Relaxed structures: Ia-3 Ho2O3(100) on P21/c TaON(100)

1 cell of Ho2O3(100) on 4 of TaON(100), with [010] along [010]; the film is strained by −1.5% and −4.2% in the plane and +3.0% along its normal. The learned potential PET-MAD placed the film on the substrate, for up to three pairs of terminations. DFT then relaxed up to 6 Å on each side of the interface, with the rest of the substrate held and the rest of the film rigid, and the same atoms of each slab alone.

The interface (64 Ho, 64 N, 160 O and 64 Ta atoms), relaxed in r2SCAN+rVV10:
352
Lattice="10.0627 0 0 0 10.3478 0 0 0 57.6" pbc="T T F"
O 1.169 0.209 7.063
O 6.2 0.209 7.063
O 1.349 2.797 7.062
O 6.38 2.797 7.062
O 1.169 5.383 7.063
O 6.2 5.383 7.063
O 1.349 7.971 7.062
O 6.38 7.971 7.062
Ta 2.157 1.402 8.204
Ta 7.189 1.402 8.204
Ta 0.357 3.987 8.207
Ta 5.389 3.987 8.207
Ta 2.157 6.575 8.204
Ta 7.189 6.575 8.204
Ta 0.357 9.161 8.207
Ta 5.389 9.161 8.207
N 3.767 0.172 8.795
N 8.798 0.172 8.795
N 3.779 2.757 8.798
N 8.811 2.757 8.798
N 3.767 5.346 8.795
N 8.798 5.346 8.795
N 3.779 7.931 8.798
N 8.811 7.931 8.798
N 1.295 0.059 9.549
N 6.326 0.059 9.549
N 1.295 5.233 9.549
N 6.326 5.233 9.549
N 1.22 2.645 9.55
N 6.251 2.645 9.55
N 1.22 7.819 9.55
N 6.251 7.819 9.55
Ta 4.754 1.399 10.164
Ta 9.785 1.399 10.164
Ta 2.793 3.986 10.162
Ta 7.824 3.986 10.162
Ta 4.754 6.573 10.164
Ta 9.785 6.573 10.164
Ta 2.793 9.16 10.162
Ta 7.824 9.16 10.162
O 3.395 2.288 11.29
O 8.427 2.288 11.29
O 4.152 4.875 11.289
O 9.183 4.875 11.289
O 3.395 7.462 11.29
O 8.427 7.462 11.29
O 4.152 10.049 11.289
O 9.183 10.049 11.289
O 0.857 1.373 11.943
O 5.889 1.373 11.943
O 1.659 3.96 11.941
O 6.691 3.96 11.941
O 0.857 6.547 11.943
O 5.889 6.547 11.943
O 1.659 9.134 11.941
O 6.691 9.134 11.941
Ta 2.291 2.242 13.047
Ta 7.322 2.242 13.047
Ta 0.225 4.829 13.047
Ta 5.256 4.829 13.047
Ta 2.291 7.416 13.047
Ta 7.322 7.416 13.047
Ta 0.225 10.003 13.047
Ta 5.256 10.003 13.047
N 3.742 0.995 13.778
N 8.773 0.995 13.778
N 3.805 3.582 13.778
N 8.837 3.582 13.778
N 3.742 6.169 13.778
N 8.773 6.169 13.778
N 3.805 8.756 13.778
N 8.837 8.756 13.778
N 1.29 0.886 14.337
N 6.321 0.886 14.337
N 1.226 3.473 14.337
N 6.257 3.473 14.337
N 1.29 6.06 14.337
N 6.321 6.06 14.337
N 1.226 8.647 14.337
N 6.257 8.647 14.337
Ta 4.807 2.226 15.068
Ta 9.838 2.226 15.068
Ta 2.74 4.813 15.068
Ta 7.772 4.813 15.068
Ta 4.807 7.4 15.068
Ta 9.838 7.4 15.068
Ta 2.74 9.987 15.068
Ta 7.772 9.987 15.068
O 4.168 0.496 16.193
O 9.199 0.496 16.193
O 3.379 3.083 16.193
O 8.411 3.083 16.193
O 4.168 5.67 16.193
O 9.199 5.67 16.193
O 3.379 8.257 16.193
O 8.411 8.257 16.193
O 0.864 2.208 16.81
O 5.895 2.208 16.81
O 1.652 4.795 16.81
O 6.683 4.795 16.81
O 0.864 7.382 16.81
O 5.895 7.382 16.81
O 1.652 9.969 16.81
O 6.683 9.969 16.81
Ta 0.225 0.478 17.934
Ta 5.256 0.478 17.934
Ta 2.291 3.065 17.934
Ta 7.322 3.065 17.934
Ta 0.225 5.652 17.934
Ta 5.256 5.652 17.934
Ta 2.291 8.239 17.934
Ta 7.322 8.239 17.934
N 3.742 1.818 18.666
N 8.773 1.818 18.666
N 3.805 4.405 18.666
N 8.837 4.405 18.666
N 3.742 6.992 18.666
N 8.773 6.992 18.666
N 3.805 9.579 18.666
N 8.837 9.579 18.666
N 1.29 1.709 19.225
N 6.321 1.709 19.225
N 1.226 4.296 19.225
N 6.257 4.296 19.225
N 1.29 6.883 19.225
N 6.321 6.883 19.225
N 1.226 9.47 19.225
N 6.257 9.47 19.225
Ta 2.74 0.463 19.956
Ta 7.772 0.463 19.956
Ta 4.807 3.049 19.956
Ta 9.838 3.049 19.956
Ta 2.74 5.636 19.956
Ta 7.772 5.636 19.956
Ta 4.807 8.223 19.956
Ta 9.838 8.223 19.956
O 8.383 9.065 21.048
O 4.182 1.331 21.061
O 9.189 1.328 21.077
O 3.376 3.904 21.071
O 8.415 3.912 21.089
O 4.138 6.509 21.109
O 9.216 6.487 21.053
O 3.386 9.076 21.093
O 1.653 0.424 21.699
O 6.665 0.431 21.706
O 0.863 3.019 21.686
O 5.933 3.034 21.713
O 1.646 5.589 21.715
O 6.667 5.614 21.726
O 0.899 8.201 21.687
O 5.855 8.2 21.701
Ta 0.266 1.306 22.804
Ta 5.283 1.328 22.816
Ta 2.255 3.876 22.837
Ta 0.242 6.457 22.8
Ta 7.288 9.057 22.789
Ta 7.343 3.905 22.864
Ta 5.269 6.475 22.853
Ta 2.302 9.047 22.852
N 8.831 0.039 23.435
N 3.827 0.09 23.443
N 8.79 7.821 23.384
N 3.783 2.658 23.457
N 3.819 5.193 23.521
N 8.859 5.241 23.488
N 8.817 2.641 23.586
N 3.74 7.807 23.755
N 1.324 2.491 24.072
N 1.221 7.717 24.114
N 6.357 7.727 24.064
N 6.295 2.567 24.191
N 1.261 5.112 24.23
N 6.308 5.159 24.217
N 1.274 10.286 24.162
N 6.328 10.333 24.231
Ta 2.834 1.292 24.728
Ta 7.91 6.519 24.745
Ta 9.732 9.078 24.723
Ta 7.883 1.311 24.781
Ta 4.752 3.91 24.77
Ta 2.659 6.439 24.881
Ta 4.853 9.1 24.905
Ta 9.736 3.884 25.125
O 8.837 7.806 25.892
O 9.076 0.128 25.955
O 3.729 2.542 25.969
O 8.691 5.205 26.008
O 3.412 10.13 25.958
O 8.456 2.572 26.108
O 3.998 5.134 26.115
O 5.219 8.197 26.416
O 0.832 3.417 26.526
O 2.504 7.18 26.555
Ho 2.698 3.764 27.722
Ho 2.131 9.018 27.765
Ho 9.663 1.87 27.963
Ho 4.794 6.832 28.066
O 1.315 0.431 28.69
O 3.179 5.472 28.929
O 8.33 3.245 28.969
O 0.775 7.956 29.037
O 6.257 8.273 28.98
O 3.894 2.642 29.105
O 1.059 3.165 29.229
O 3.55 8.345 29.194
O 8.605 0.52 29.327
O 5.959 5.556 29.366
Ho 2.307 1.685 30.314
Ho 2.208 6.894 30.347
Ho 10.028 9.561 30.283
Ho 7.376 1.93 30.352
Ho 9.583 4.244 30.366
Ho 4.507 4.335 30.405
Ho 7.199 6.996 30.358
Ho 5.133 9.43 30.353
O 3.579 0.215 31.441
O 6.014 3.251 31.545
O 0.977 5.449 31.468
O 8.576 8.424 31.47
O 6.345 0.426 31.699
O 0.802 0.721 31.737
O 8.298 5.582 31.722
O 8.793 2.796 31.757
O 3.717 5.916 31.782
O 5.822 7.962 31.764
O 3.198 3.039 31.884
O 1.3 8.252 31.86
Ho 4.784 1.741 32.697
Ho 9.812 6.942 32.69
Ho 2.247 9.832 33.03
Ho 7.319 4.062 33.068
Ho 2.281 4.664 33.052
Ho 7.3 9.228 33.051
Ho 9.843 1.749 33.405
Ho 4.757 6.931 33.416
O 8.244 0.438 34.254
O 1.318 3.095 34.254
O 6.353 5.61 34.253
O 0.814 5.92 34.35
O 8.75 7.961 34.35
O 3.213 8.268 34.253
O 3.72 0.741 34.351
O 5.842 2.79 34.352
O 0.964 0.287 34.665
O 8.6 3.245 34.664
O 3.569 5.465 34.662
O 5.996 8.414 34.662
Ho 2.267 1.766 35.754
Ho 7.297 1.767 35.756
Ho 0.082 4.358 35.755
Ho 5.112 4.358 35.755
Ho 2.267 6.94 35.755
Ho 7.3 6.938 35.755
Ho 4.453 9.522 35.753
Ho 9.482 9.522 35.756
O 5.995 0.288 36.846
O 3.57 3.244 36.846
O 8.601 5.463 36.848
O 0.963 8.415 36.848
O 8.75 0.743 37.159
O 0.814 2.789 37.159
O 5.847 5.918 37.161
O 3.718 7.963 37.161
O 3.213 0.438 37.256
O 6.35 3.094 37.257
O 1.322 5.609 37.256
O 8.243 8.269 37.257
Ho 4.782 1.767 38.115
Ho 9.814 6.938 38.12
Ho 2.271 4.029 38.459
Ho 7.294 4.675 38.461
Ho 2.268 9.203 38.461
Ho 7.294 9.85 38.459
Ho 9.814 1.765 38.801
Ho 4.783 6.94 38.805
O 1.322 0.436 39.664
O 8.244 3.094 39.663
O 3.213 5.612 39.664
O 6.349 8.268 39.664
O 5.846 0.746 39.76
O 3.718 2.787 39.76
O 8.752 5.915 39.761
O 0.81 7.964 39.762
O 8.6 0.291 40.072
O 0.964 3.24 40.072
O 5.995 5.461 40.076
O 3.569 8.419 40.074
Ho 2.268 1.764 41.165
Ho 7.298 1.766 41.166
Ho 4.451 4.348 41.166
Ho 9.485 4.348 41.164
Ho 2.266 6.941 41.166
Ho 7.298 6.94 41.164
Ho 0.08 9.531 41.165
Ho 5.114 9.532 41.166
O 3.57 0.289 42.258
O 5.995 3.242 42.259
O 0.963 5.462 42.257
O 8.602 8.418 42.256
O 0.815 0.744 42.571
O 8.749 2.789 42.571
O 3.719 5.916 42.569
O 5.845 7.963 42.569
O 6.354 0.436 42.666
O 3.212 3.095 42.667
O 8.244 5.612 42.666
O 1.319 8.268 42.667
Ho 4.782 1.764 43.53
Ho 9.813 6.941 43.525
Ho 7.264 4.061 43.893
Ho 2.262 4.637 43.894
Ho 7.333 9.234 43.893
Ho 2.269 9.809 43.895
Ho 9.823 1.768 44.237
Ho 4.774 6.941 44.235
O 8.254 0.479 45.11
O 6.342 5.652 45.109
O 3.747 0.722 45.205
O 5.822 2.819 45.2
O 0.784 5.896 45.203
O 8.775 7.993 45.199
O 1.324 3.083 45.26
O 3.214 8.258 45.262
O 0.992 0.274 45.465
O 8.616 3.293 45.462
O 3.542 5.447 45.464
O 5.984 8.464 45.462
Ho 7.357 1.87 46.616
Ho 0.052 4.41 46.598
Ho 7.244 7.042 46.614
Ho 4.488 9.588 46.596
Ho 2.367 1.645 46.663
Ho 5.013 4.351 46.673
Ho 2.166 6.821 46.659
Ho 9.584 9.525 46.674
O 6.099 0.327 47.664
O 3.574 3.081 47.681
O 8.501 5.497 47.661
O 0.961 8.256 47.679
O 8.91 0.929 47.964
O 5.692 6.1 47.963
O 3.326 0.295 48.07
O 1.213 5.473 48.068
O 6.37 3.187 48.195
O 8.228 8.36 48.193
Ho 4.824 1.65 48.972
Ho 9.775 6.822 48.969
Ho 7.053 5.029 49.252
Ho 7.548 10.206 49.251
O 6.17 0.891 50.414
O 8.428 6.065 50.413

The strained slab of Ia-3 Ho2O3(100) alone (64 Ho and 96 O atoms), relaxed in r2SCAN+rVV10:
160
Lattice="10.0627 0 0 0 10.3478 0 0 0 38.4" pbc="T T F"
O 1.114 2.659 7.366
O 3.407 7.832 7.366
Ho 2.492 3.672 8.514
Ho 2.029 8.846 8.514
Ho 9.869 1.87 8.793
Ho 4.715 7.045 8.793
O 1.351 0.343 9.552
O 3.171 5.517 9.551
O 8.361 3.217 9.658
O 6.222 8.393 9.657
O 3.851 2.611 9.779
O 0.67 7.785 9.778
O 8.625 0.442 10.082
O 1.059 3.189 10.092
O 5.96 5.617 10.082
O 3.462 8.362 10.091
Ho 2.329 1.651 11.108
Ho 7.402 1.879 11.055
Ho 4.532 4.344 11.052
Ho 9.5 4.277 11.128
Ho 2.192 6.824 11.106
Ho 7.184 7.055 11.053
Ho 5.082 9.451 11.128
Ho 10.055 9.518 11.053
O 3.58 0.23 12.24
O 6.017 3.243 12.231
O 0.941 5.404 12.239
O 8.568 8.419 12.231
O 6.344 0.432 12.443
O 8.239 5.607 12.441
O 0.797 0.704 12.498
O 8.774 2.792 12.491
O 3.725 5.877 12.496
O 5.81 7.966 12.489
O 3.224 3.044 12.609
O 1.298 8.218 12.607
Ho 4.792 1.753 13.439
Ho 9.792 6.927 13.437
Ho 7.293 4.052 13.793
Ho 2.284 4.641 13.789
Ho 7.291 9.227 13.793
Ho 2.236 9.815 13.79
Ho 9.833 1.746 14.147
Ho 4.752 6.92 14.143
O 8.239 0.432 14.995
O 1.312 3.089 14.995
O 6.347 5.604 14.994
O 3.207 8.262 14.994
O 3.714 0.735 15.092
O 5.836 2.785 15.093
O 0.808 5.914 15.091
O 8.744 7.955 15.091
O 0.958 0.281 15.406
O 8.595 3.239 15.405
O 3.563 5.459 15.403
O 5.99 8.408 15.403
Ho 2.261 1.76 16.495
Ho 7.292 1.762 16.497
Ho 0.077 4.352 16.497
Ho 5.106 4.352 16.496
Ho 2.261 6.934 16.496
Ho 7.294 6.932 16.496
Ho 4.447 9.516 16.494
Ho 9.476 9.516 16.497
O 5.989 0.282 17.587
O 3.565 3.239 17.587
O 8.595 5.457 17.589
O 0.957 8.41 17.59
O 8.744 0.737 17.9
O 0.808 2.784 17.9
O 5.841 5.913 17.902
O 3.712 7.957 17.902
O 3.207 0.432 17.997
O 6.345 3.089 17.998
O 1.317 5.604 17.997
O 8.238 8.263 17.998
Ho 4.776 1.761 18.856
Ho 9.808 6.933 18.861
Ho 2.265 4.023 19.2
Ho 7.288 4.669 19.202
Ho 2.263 9.198 19.202
Ho 7.288 9.844 19.201
Ho 9.809 1.759 19.542
Ho 4.777 6.935 19.546
O 1.316 0.43 20.405
O 8.238 3.088 20.404
O 3.207 5.606 20.405
O 6.344 8.263 20.405
O 5.84 0.74 20.501
O 3.713 2.781 20.501
O 8.746 5.909 20.503
O 0.805 7.958 20.503
O 8.595 0.285 20.813
O 0.959 3.234 20.813
O 5.99 5.455 20.817
O 3.563 8.413 20.815
Ho 2.263 1.758 21.906
Ho 7.292 1.76 21.907
Ho 4.445 4.343 21.908
Ho 9.479 4.342 21.905
Ho 2.26 6.936 21.907
Ho 7.293 6.934 21.905
Ho 0.075 9.526 21.906
Ho 5.108 9.526 21.907
O 3.564 0.283 22.999
O 5.989 3.236 23
O 0.958 5.456 22.998
O 8.596 8.412 22.997
O 0.81 0.739 23.312
O 8.744 2.783 23.312
O 3.713 5.911 23.31
O 5.84 7.957 23.31
O 6.348 0.43 23.407
O 3.206 3.089 23.409
O 8.238 5.606 23.408
O 1.313 8.262 23.408
Ho 4.777 1.759 24.271
Ho 9.808 6.935 24.266
Ho 7.259 4.055 24.634
Ho 2.257 4.631 24.635
Ho 7.327 9.228 24.634
Ho 2.264 9.803 24.636
Ho 9.818 1.762 24.978
Ho 4.768 6.935 24.976
O 6.337 5.647 25.85
O 8.248 0.474 25.851
O 3.741 0.717 25.946
O 5.816 2.813 25.941
O 0.778 5.891 25.944
O 8.77 7.988 25.94
O 1.318 3.077 26.002
O 3.209 8.252 26.003
O 0.987 0.268 26.206
O 8.61 3.287 26.203
O 3.536 5.441 26.205
O 5.978 8.458 26.203
Ho 0.046 4.405 27.339
Ho 4.482 9.582 27.337
Ho 2.361 1.64 27.404
Ho 7.351 1.865 27.357
Ho 5.007 4.346 27.415
Ho 2.16 6.815 27.4
Ho 7.238 7.036 27.355
Ho 9.578 9.519 27.415
O 6.093 0.321 28.405
O 3.569 3.076 28.422
O 8.496 5.491 28.402
O 0.955 8.251 28.42
O 8.905 0.923 28.705
O 5.687 6.094 28.704
O 3.321 0.289 28.811
O 1.207 5.467 28.809
O 6.364 3.182 28.936
O 8.222 8.354 28.934
Ho 4.818 1.645 29.713
Ho 9.769 6.816 29.71
Ho 7.047 5.024 29.993
Ho 7.542 10.2 29.992
O 6.164 0.885 31.156
O 8.423 6.059 31.154

The interface (64 Ho, 64 N, 160 O and 64 Ta atoms), relaxed in r2SCAN+rVV10:
352
Lattice="10.0627 0 0 0 10.3478 0 0 0 57.6" pbc="T T F"
O 1.169 0.209 7.078
O 6.2 0.209 7.078
O 1.349 2.797 7.077
O 6.38 2.797 7.077
O 1.169 5.383 7.078
O 6.2 5.383 7.078
O 1.349 7.971 7.077
O 6.38 7.971 7.077
Ta 2.157 1.402 8.219
Ta 7.189 1.402 8.219
Ta 0.357 3.987 8.223
Ta 5.389 3.987 8.223
Ta 2.157 6.575 8.219
Ta 7.189 6.575 8.219
Ta 0.357 9.161 8.223
Ta 5.389 9.161 8.223
N 3.767 0.172 8.81
N 8.798 0.172 8.81
N 3.779 2.757 8.813
N 8.811 2.757 8.813
N 3.767 5.346 8.81
N 8.798 5.346 8.81
N 3.779 7.931 8.813
N 8.811 7.931 8.813
N 1.295 0.059 9.564
N 6.326 0.059 9.564
N 1.22 2.645 9.565
N 6.251 2.645 9.565
N 1.295 5.233 9.564
N 6.326 5.233 9.564
N 1.22 7.819 9.565
N 6.251 7.819 9.565
Ta 4.754 1.399 10.179
Ta 9.785 1.399 10.179
Ta 2.793 3.986 10.177
Ta 7.824 3.986 10.177
Ta 4.754 6.573 10.179
Ta 9.785 6.573 10.179
Ta 2.793 9.16 10.177
Ta 7.824 9.16 10.177
O 3.395 2.288 11.305
O 8.427 2.288 11.305
O 4.152 4.875 11.304
O 9.183 4.875 11.304
O 3.395 7.462 11.305
O 8.427 7.462 11.305
O 4.152 10.049 11.304
O 9.183 10.049 11.304
O 0.857 1.373 11.958
O 5.889 1.373 11.958
O 1.659 3.96 11.957
O 6.691 3.96 11.957
O 0.857 6.547 11.958
O 5.889 6.547 11.958
O 1.659 9.134 11.957
O 6.691 9.134 11.957
Ta 2.291 2.242 13.062
Ta 7.322 2.242 13.062
Ta 0.225 4.829 13.062
Ta 5.256 4.829 13.062
Ta 2.291 7.416 13.062
Ta 7.322 7.416 13.062
Ta 0.225 10.003 13.062
Ta 5.256 10.003 13.062
N 3.742 0.995 13.793
N 8.773 0.995 13.793
N 3.805 3.582 13.793
N 8.837 3.582 13.793
N 3.742 6.169 13.793
N 8.773 6.169 13.793
N 3.805 8.756 13.793
N 8.837 8.756 13.793
N 1.29 0.886 14.352
N 6.321 0.886 14.352
N 1.226 3.473 14.352
N 6.257 3.473 14.352
N 1.29 6.06 14.352
N 6.321 6.06 14.352
N 1.226 8.647 14.352
N 6.257 8.647 14.352
Ta 4.807 2.226 15.083
Ta 9.838 2.226 15.083
Ta 2.74 4.813 15.083
Ta 7.772 4.813 15.083
Ta 4.807 7.4 15.083
Ta 9.838 7.4 15.083
Ta 2.74 9.987 15.083
Ta 7.772 9.987 15.083
O 4.168 0.496 16.207
O 9.199 0.496 16.207
O 3.379 3.083 16.207
O 8.411 3.083 16.207
O 4.168 5.67 16.207
O 9.199 5.67 16.207
O 3.379 8.257 16.207
O 8.411 8.257 16.207
O 0.864 2.208 16.825
O 5.895 2.208 16.825
O 1.652 4.795 16.825
O 6.683 4.795 16.825
O 0.864 7.382 16.825
O 5.895 7.382 16.825
O 1.652 9.969 16.825
O 6.683 9.969 16.825
Ta 0.225 0.478 17.95
Ta 5.256 0.478 17.95
Ta 2.291 3.065 17.95
Ta 7.322 3.065 17.95
Ta 0.225 5.652 17.95
Ta 5.256 5.652 17.95
Ta 2.291 8.239 17.95
Ta 7.322 8.239 17.95
N 3.742 1.818 18.681
N 8.773 1.818 18.681
N 3.805 4.405 18.681
N 8.837 4.405 18.681
N 3.742 6.992 18.681
N 8.773 6.992 18.681
N 3.805 9.579 18.681
N 8.837 9.579 18.681
N 1.29 1.709 19.24
N 6.321 1.709 19.24
N 1.226 4.296 19.24
N 6.257 4.296 19.24
N 1.29 6.883 19.24
N 6.321 6.883 19.24
N 1.226 9.47 19.24
N 6.257 9.47 19.24
Ta 2.74 0.463 19.971
Ta 7.772 0.463 19.971
Ta 4.807 3.049 19.971
Ta 9.838 3.049 19.971
Ta 2.74 5.636 19.971
Ta 7.772 5.636 19.971
Ta 4.807 8.223 19.971
Ta 9.838 8.223 19.971
O 4.178 1.317 21.089
O 9.209 1.325 21.087
O 3.367 3.899 21.077
O 8.404 3.911 21.098
O 4.168 6.5 21.097
O 9.198 6.49 21.084
O 3.374 9.078 21.086
O 8.387 9.08 21.073
O 1.65 0.442 21.733
O 6.669 0.44 21.727
O 0.877 3.019 21.739
O 5.901 3.027 21.731
O 1.65 5.601 21.713
O 0.883 8.195 21.671
O 5.879 8.204 21.736
O 6.657 5.608 21.765
Ta 0.28 1.316 22.845
Ta 0.288 6.486 22.825
Ta 2.269 9.053 22.834
Ta 7.278 9.071 22.82
Ta 5.294 1.315 22.85
Ta 2.263 3.908 22.858
Ta 7.279 3.905 22.855
Ta 5.231 6.473 22.878
N 8.85 0.059 23.427
N 3.82 5.18 23.442
N 8.759 7.823 23.428
N 3.822 0.054 23.501
N 3.711 2.612 23.478
N 8.801 2.653 23.48
N 8.826 5.238 23.52
N 3.725 7.819 23.541
N 1.247 7.754 24.068
N 6.315 2.559 24.188
N 1.228 5.128 24.187
N 6.318 7.742 24.203
N 1.27 10.318 24.23
N 6.305 10.329 24.233
N 1.258 2.555 24.279
N 6.292 5.149 24.306
Ta 2.872 1.323 24.811
Ta 7.905 1.319 24.799
Ta 4.686 3.95 24.79
Ta 9.72 3.912 24.811
Ta 7.9 6.567 24.78
Ta 4.733 9.052 24.793
Ta 9.736 9.118 24.758
Ta 2.738 6.511 25.078
O 8.961 7.701 25.927
O 8.801 10.331 25.93
O 4.02 2.373 25.965
O 8.682 2.647 25.998
O 3.693 4.984 25.986
O 4.107 7.645 26.007
O 3.681 10.194 26.023
O 8.778 5.19 26.051
O 1.608 6.853 26.466
Ho 7.303 4.212 27.711
Ho 2.75 8.394 27.792
Ho 9.94 6.43 27.99
Ho 4.695 1.216 28.102
O 6.429 2.542 28.553
O 5.984 5.291 28.827
O 8.424 7.694 28.836
O 3.199 10.148 28.827
O 1.281 5.062 28.888
O 8.677 4.858 29.096
O 3.875 7.399 29.12
O 1.083 7.916 29.085
O 5.987 10.327 29.291
O 3.599 2.455 29.359
O 9.877 1.243 29.616
Ho 7.469 1.367 30.214
Ho 0.174 3.708 30.247
Ho 5.075 3.823 30.246
Ho 7.319 6.457 30.23
Ho 9.516 9.049 30.209
Ho 2.129 1.044 30.298
Ho 2.313 6.344 30.336
Ho 4.604 9.031 30.393
O 3.601 4.893 31.394
O 6.089 7.863 31.416
O 8.64 2.845 31.462
O 0.971 9.911 31.5
O 5.931 2.255 31.602
O 8.852 7.481 31.65
O 3.686 0.212 31.696
O 6.374 5.072 31.726
O 0.813 5.287 31.691
O 8.229 10.269 31.675
O 1.377 2.502 31.764
O 3.292 7.699 31.846
Ho 9.829 1.21 32.607
Ho 4.842 6.381 32.654
Ho 7.314 3.527 32.989
Ho 2.292 4.108 32.996
Ho 7.374 8.675 32.984
Ho 2.325 9.268 33.029
Ho 4.826 1.232 33.291
Ho 9.855 6.395 33.311
O 3.255 2.549 34.185
O 8.286 5.067 34.187
O 1.36 7.724 34.186
O 6.395 10.239 34.186
O 0.856 0.201 34.282
O 8.792 2.243 34.282
O 3.762 5.37 34.284
O 5.884 7.419 34.284
O 6.038 2.695 34.594
O 1.006 4.916 34.598
O 8.643 7.874 34.597
O 3.611 10.094 34.594
Ho 2.309 1.221 35.688
Ho 7.342 1.219 35.688
Ho 4.495 3.803 35.686
Ho 9.524 3.804 35.689
Ho 2.309 6.395 35.686
Ho 7.34 6.396 35.688
Ho 0.124 8.987 35.688
Ho 5.154 8.987 35.687
O 1.005 2.697 36.781
O 6.037 4.917 36.779
O 3.613 7.873 36.778
O 8.643 10.092 36.78
O 5.889 0.2 37.093
O 3.76 2.244 37.093
O 8.792 5.372 37.091
O 0.856 7.418 37.091
O 8.285 2.55 37.19
O 3.255 5.067 37.189
O 6.392 7.723 37.189
O 1.364 10.239 37.188
Ho 4.824 6.396 38.047
Ho 9.856 1.22 38.052
Ho 2.31 3.485 38.394
Ho 7.336 4.131 38.392
Ho 2.313 8.658 38.392
Ho 7.336 9.304 38.393
Ho 4.825 1.222 38.737
Ho 9.856 6.394 38.733
O 6.391 2.55 39.596
O 1.364 5.065 39.596
O 8.286 7.723 39.596
O 3.255 10.241 39.597
O 8.794 0.196 39.694
O 0.852 2.245 39.694
O 5.888 5.375 39.692
O 3.761 7.416 39.692
O 3.611 2.7 40.007
O 8.642 4.92 40.005
O 1.006 7.869 40.004
O 6.037 10.09 40.008
Ho 2.308 1.222 41.098
Ho 7.34 1.221 41.096
Ho 0.122 3.813 41.097
Ho 5.156 3.813 41.098
Ho 2.31 6.393 41.098
Ho 7.34 6.395 41.098
Ho 4.493 8.977 41.099
Ho 9.527 8.977 41.096
O 8.644 2.7 42.188
O 3.612 4.918 42.19
O 6.036 7.871 42.191
O 1.005 10.091 42.189
O 3.761 0.198 42.501
O 5.887 2.244 42.501
O 0.857 5.374 42.503
O 8.791 7.418 42.503
O 1.361 2.55 42.599
O 6.396 5.065 42.599
O 3.254 7.724 42.6
O 8.286 10.241 42.599
Ho 9.855 1.222 43.458
Ho 4.824 6.393 43.462
Ho 7.389 3.529 43.821
Ho 2.322 4.094 43.805
Ho 7.313 8.701 43.804
Ho 2.273 9.266 43.833
Ho 4.808 1.228 44.129
Ho 9.855 6.395 44.209
O 3.263 2.535 45.046
O 6.34 10.264 45.006
O 0.8 0.119 45.137
O 8.867 2.345 45.125
O 8.232 5.129 45.141
O 1.429 7.656 45.125
O 3.699 5.37 45.179
O 5.947 7.435 45.183
O 8.681 8.037 45.313
O 6.055 2.731 45.364
O 0.989 4.727 45.361
O 3.561 10.092 45.423
Ho 2.265 1.163 46.534
Ho 7.319 1.277 46.511
Ho 4.608 3.819 46.47
Ho 5.066 9.014 46.525
Ho 9.473 3.91 46.648
Ho 2.109 6.204 46.628
Ho 7.532 6.621 46.621
Ho 0.153 8.877 46.638
O 9.874 6.421 47.246
O 6.015 5.174 47.487
O 3.644 7.613 47.502
O 8.564 10.031 47.605
O 5.837 0.238 47.857
O 3.799 2.271 47.86
O 8.334 2.56 47.933
O 1.02 2.796 47.93
O 1.271 10.249 48.008
O 6.496 7.774 48.328
O 3.148 5.029 48.415
Ho 4.856 6.414 48.693
Ho 9.696 1.116 48.854
Ho 2.613 3.187 49.156
Ho 7.133 9.659 49.209
O 8.551 0.288 50.402
